Relaxed structures: P42/nmc ZrO2(100) on P42/mnm MgF2(110)

3 cells of ZrO2(100) on 3 of MgF2(110), with [011] along [1-10]; the film is strained by +3.5% and +1.4% in the plane and −1.9% along its normal. The learned potential PET-MAD placed the film on the substrate, for up to three pairs of terminations. DFT then relaxed up to 6 Å on each side of the interface, with the rest of the substrate held and the rest of the film rigid, and the same atoms of each slab alone.

The interface (72 F, 36 Mg, 66 O and 33 Zr atoms), relaxed in r2SCAN+rVV10:
207
Lattice="0 6.4861 0 -9.08 0 0 0 0 51.2" pbc="T T F"
F -6.056 0.006 6.541
F -3.029 0.006 6.541
F -0.003 0.006 6.541
Mg -7.568 0.001 7.692
Mg -4.542 0.001 7.692
Mg -1.515 0.001 7.692
F -7.565 2.018 7.739
F -4.538 2.018 7.739
F -1.512 2.018 7.739
F -7.565 4.469 7.728
F -4.538 4.469 7.728
F -1.511 4.469 7.728
Mg -9.078 3.244 7.947
Mg -6.052 3.244 7.947
Mg -3.025 3.244 7.947
F -6.055 6.482 9.098
F -3.029 6.482 9.098
F -0.002 6.482 9.098
F -6.053 3.248 9.854
F -3.027 3.248 9.854
F 0 3.248 9.854
Mg -6.053 0 11.07
Mg -3.026 0 11.07
Mg 0 0 11.07
F -7.566 1.288 11.103
F -4.54 1.288 11.103
F -1.513 1.288 11.103
F -7.566 5.201 11.108
F -4.539 5.201 11.108
F -1.513 5.201 11.108
Mg -7.567 3.245 11.151
Mg -4.54 3.245 11.151
Mg -1.513 3.245 11.151
F -6.053 3.243 12.401
F -3.027 3.243 12.401
F 0 3.243 12.401
F -6.053 0 13.085
F -3.027 0 13.085
F 0 0 13.085
Mg -7.567 0 14.365
Mg -4.54 0 14.365
Mg -1.513 0 14.365
F -7.567 1.963 14.365
F -4.54 1.963 14.365
F -1.513 1.963 14.365
Mg -6.053 3.243 14.365
Mg -3.027 3.243 14.365
Mg 0 3.243 14.365
F -7.567 4.523 14.365
F -4.54 4.523 14.365
F -1.513 4.523 14.365
F -6.053 0 15.644
F -3.027 0 15.644
F 0 0 15.644
F -6.053 3.243 16.328
F -3.027 3.243 16.328
F 0 3.243 16.328
Mg -6.053 0 17.608
Mg -3.027 0 17.608
Mg 0 0 17.608
F -7.567 1.28 17.608
F -4.54 1.28 17.608
F -1.513 1.28 17.608
Mg -7.567 3.243 17.608
Mg -4.54 3.243 17.608
Mg -1.513 3.243 17.608
F -7.567 5.206 17.608
F -4.54 5.206 17.608
F -1.513 5.206 17.608
F -6.053 3.243 18.887
F -3.027 3.243 18.887
F 0 3.243 18.887
F -6.053 0 19.571
F -3.027 0 19.571
F 0 0 19.571
Mg -6.032 3.237 20.791
Mg -0.043 3.25 20.835
F -4.517 4.521 20.827
F -1.535 4.537 20.819
Mg -1.526 0.001 20.91
F -7.589 1.975 20.9
F -4.51 1.953 20.852
F -1.532 1.954 20.85
Mg -3.019 3.247 20.906
F -7.581 4.509 20.895
Mg -7.593 6.485 20.882
Mg -4.509 6.478 20.851
F -6.018 6.47 22.082
F -0.045 6.467 22.209
F -3.028 6.469 22.251
F -5.95 3.248 22.695
F -0.182 3.291 22.794
F -2.973 3.288 22.918
Mg -7.59 3.253 23.733
F -7.483 1.297 23.849
Mg -6.072 0.006 23.997
F -7.561 5.231 23.972
Mg -4.565 3.287 24.114
F -4.602 5.229 24.113
Mg -8.963 0.082 24.305
F -1.516 1.204 24.266
F -4.638 1.294 24.256
Mg -3.085 6.457 24.334
Mg -1.482 3.172 24.384
F -1.464 5.192 24.633
F -6.276 3.427 25.107
F -8.752 3.002 25.258
F -3.156 3.017 25.449
O -8.592 0.091 26.307
O -3.335 6.401 26.355
O -6.347 1.51 26.941
Zr -7.303 3.392 27.056
Zr -1.285 6.111 27.093
Zr -4.104 1.719 27.239
O -5.046 3.67 27.162
O -0.236 4.194 27.302
O -1.89 1.684 27.385
Zr -7.399 0.426 28.389
O -6.821 4.858 28.454
Zr -4.345 4.885 28.578
O -2.279 4.952 28.646
O -4.866 0.442 28.711
O -8.081 2.443 28.697
Zr -1.222 3.056 28.713
O -0.318 0.155 28.789
O -3.527 2.76 28.935
O -4.933 4.443 30.417
O -1.54 1.963 30.481
Zr -7.175 4 30.515
O -0.209 4.247 30.453
O -7.5 6.349 30.452
Zr -4.201 1.678 30.578
O -6.162 2.177 30.632
Zr -1.18 6.148 30.565
O -3.178 6.398 30.711
O -5.059 0.482 32.252
O -0.503 0.488 32.253
Zr -7.151 0.76 32.254
O -8.085 2.644 32.252
O -3.53 2.65 32.253
Zr -1.098 2.922 32.254
O -6.557 4.812 32.253
O -2.032 4.806 32.252
Zr -4.124 5.084 32.254
Zr -4.127 1.78 34.018
O -1.686 2.046 34.016
O -6.217 2.056 34.015
Zr -7.153 3.942 34.018
O -4.713 4.207 34.016
O -0.164 4.218 34.015
Zr -1.1 6.104 34.018
O -7.74 6.37 34.016
O -3.19 6.38 34.015
O -5.059 0.482 35.778
O -0.503 0.488 35.779
Zr -7.151 0.76 35.779
O -8.085 2.644 35.778
O -3.53 2.65 35.779
Zr -1.098 2.922 35.779
O -6.557 4.812 35.779
O -2.032 4.806 35.778
Zr -4.124 5.084 35.779
Zr -4.127 1.78 37.543
O -1.686 2.046 37.542
O -6.217 2.056 37.541
Zr -7.153 3.942 37.543
O -4.713 4.207 37.542
O -0.164 4.218 37.541
Zr -1.1 6.104 37.543
O -7.74 6.37 37.542
O -3.19 6.38 37.541
O -5.059 0.482 39.304
O -0.503 0.488 39.305
Zr -7.151 0.76 39.305
O -8.085 2.644 39.304
O -3.53 2.65 39.305
Zr -1.098 2.922 39.305
O -6.557 4.812 39.305
O -2.032 4.806 39.304
Zr -4.124 5.084 39.305
O -6.165 2.08 40.931
O -0.112 4.242 40.931
O -3.139 6.404 40.931
Zr -4.111 1.696 40.951
Zr -7.137 3.858 40.951
Zr -1.084 6.02 40.951
O -1.727 2.122 41.111
O -4.754 4.284 41.111
O -7.78 6.447 41.111
O -0.667 0.333 42.846
O -3.694 2.494 42.846
O -6.721 4.657 42.846
O -5.207 0.262 42.887
O -8.233 2.424 42.887
O -2.18 4.586 42.887
Zr -7.409 0.391 43.145
Zr -1.356 2.553 43.145
Zr -4.382 4.715 43.145
Zr -4.403 1.406 44.358
Zr -7.429 3.568 44.358
Zr -1.376 5.73 44.358
O -2.15 1.468 44.645
O -5.177 3.63 44.645
O -8.203 5.792 44.645
O -6.547 1.599 44.675
O -0.493 3.761 44.675
O -3.52 5.923 44.675

The strained slab of P42/nmc ZrO2(100) alone (66 O and 33 Zr atoms), relaxed in r2SCAN+rVV10:
99
Lattice="0 6.4861 0 -9.08 0 0 0 0 32" pbc="T T F"
O -6.564 1.596 7.122
O -0.511 3.758 7.123
O -3.537 5.92 7.123
O -2.158 1.461 7.156
O -5.184 3.623 7.156
O -8.211 5.785 7.156
Zr -4.409 1.419 7.432
Zr -7.435 3.581 7.433
Zr -1.382 5.743 7.432
Zr -7.414 0.397 8.649
Zr -1.361 2.559 8.649
Zr -4.387 4.721 8.649
O -5.198 0.294 8.92
O -0.651 0.359 8.931
O -8.225 2.457 8.919
O -3.678 2.521 8.931
O -2.171 4.619 8.919
O -6.705 4.683 8.932
O -1.73 2.108 10.67
O -4.757 4.271 10.67
O -7.783 6.432 10.67
Zr -4.139 1.704 10.82
O -6.187 2.084 10.846
Zr -7.166 3.866 10.82
O -0.133 4.246 10.846
Zr -1.113 6.028 10.82
O -3.16 6.408 10.846
O -5.072 0.482 12.472
O -0.517 0.489 12.473
Zr -7.164 0.761 12.473
O -8.099 2.644 12.472
O -3.543 2.651 12.473
Zr -1.111 2.922 12.473
O -6.57 4.813 12.473
O -2.045 4.806 12.472
Zr -4.138 5.085 12.473
Zr -4.14 1.78 14.237
O -1.7 2.046 14.236
O -6.23 2.056 14.235
Zr -7.166 3.942 14.237
O -4.726 4.208 14.236
O -0.177 4.218 14.235
Zr -1.113 6.104 14.237
O -7.753 6.37 14.236
O -3.204 6.38 14.235
O -5.072 0.482 15.997
O -0.517 0.489 15.998
Zr -7.164 0.761 15.999
O -8.099 2.644 15.997
O -3.543 2.651 15.998
Zr -1.111 2.922 15.999
O -6.57 4.813 15.998
O -2.045 4.806 15.997
Zr -4.138 5.085 15.999
Zr -4.14 1.78 17.763
O -1.7 2.046 17.761
O -6.23 2.056 17.76
Zr -7.166 3.942 17.763
O -4.726 4.208 17.761
O -0.177 4.218 17.76
Zr -1.113 6.104 17.763
O -7.753 6.37 17.761
O -3.204 6.38 17.76
O -5.072 0.482 19.523
O -0.517 0.489 19.524
Zr -7.164 0.761 19.524
O -8.099 2.644 19.523
O -3.543 2.651 19.524
Zr -1.111 2.922 19.524
O -6.57 4.813 19.524
O -2.045 4.806 19.523
Zr -4.138 5.085 19.524
Zr -4.124 1.696 21.17
O -6.179 2.08 21.15
Zr -7.151 3.858 21.17
O -0.126 4.242 21.15
Zr -1.097 6.02 21.17
O -3.152 6.404 21.15
O -1.74 2.123 21.331
O -4.767 4.285 21.331
O -7.794 6.447 21.331
O -5.22 0.262 23.107
O -0.68 0.333 23.066
O -8.247 2.424 23.107
O -3.707 2.495 23.066
O -2.193 4.586 23.107
O -6.734 4.657 23.066
Zr -7.422 0.391 23.364
Zr -1.369 2.553 23.364
Zr -4.396 4.715 23.364
Zr -4.416 1.407 24.578
Zr -7.443 3.568 24.578
Zr -1.389 5.731 24.578
O -2.163 1.468 24.864
O -6.56 1.599 24.894
O -5.19 3.63 24.864
O -0.507 3.761 24.894
O -8.217 5.792 24.864
O -3.533 5.923 24.894
